Relaxed point defects in HfNb3C4 (Pm-3m)

Each is one defect in a periodic cell, named by the atoms that it adds and removes. Nearby atoms may have rearranged, and its site needn't be the most stable one. Unless it was free, the lattice is the bulk crystal's, which may come from another functional.

One interstitial O atom (C32Hf8Nb24O), relaxed in r2SCAN with the lattice free:
65
Lattice="9.0838 0.0139 0.0139 0.0139 9.0838 0.0139 0.0139 0.0139 9.0838" pbc="T T T"
Hf 4.558 0.014 0.011
C 4.547 2.276 0.033
C 2.278 4.545 0.033
Hf 4.543 4.54 0.036
Hf 0.016 4.556 0.011
Nb 6.82 6.817 0.043
C 2.078 2.075 2.072
Nb 4.769 2.241 2.238
Nb 8.998 2.217 2.214
Nb 2.243 4.766 2.238
Nb 2.22 8.995 2.214
C 4.547 0.036 2.273
C 6.815 2.289 2.286
C 0.039 4.545 2.273
C 4.609 4.606 2.282
Nb 6.848 4.614 2.289
C 2.291 6.813 2.286
Nb 4.616 6.845 2.289
C 6.827 6.825 2.295
Nb 9.049 6.868 2.301
Nb 6.87 9.047 2.301
C 9.082 9.08 2.288
O 2.854 2.852 2.849
C 2.278 0.036 4.542
Hf 4.543 0.039 4.537
C 0.039 2.276 4.542
Hf 0.042 4.54 4.537
Nb 6.839 6.836 4.537
Hf 0.016 0.014 4.553
C 4.609 2.285 4.603
Nb 6.848 2.291 4.611
C 2.287 4.606 4.603
Hf 4.565 4.563 4.56
C 6.84 4.564 4.561
C 0.017 6.823 4.56
Nb 2.294 6.845 4.611
C 4.566 6.838 4.561
C 6.839 9.098 4.574
Nb 2.243 2.241 4.763
Nb 6.82 0.046 6.814
C 2.291 2.289 6.81
Nb 4.616 2.291 6.842
C 6.827 2.298 6.822
Nb 6.839 4.54 6.833
C 0.017 4.563 6.82
Nb 2.294 4.614 6.842
C 4.566 4.564 6.835
Nb 0.049 6.817 6.814
C 2.301 6.825 6.822
Nb 4.543 6.836 6.833
C 6.84 6.837 6.835
C 4.579 9.098 6.834
C 9.098 9.095 6.834
Nb 9.049 2.304 6.865
Nb 2.307 9.047 6.865
Nb 2.22 2.217 8.992
Nb 6.87 2.304 9.044
Nb 2.307 6.868 9.044
C 9.082 2.291 9.077
C 6.839 4.577 9.095
C 4.579 6.837 9.095
C 9.098 6.837 9.092
C 2.293 9.08 9.077
C 6.84 9.095 9.092
Hf 9.089 9.086 9.084
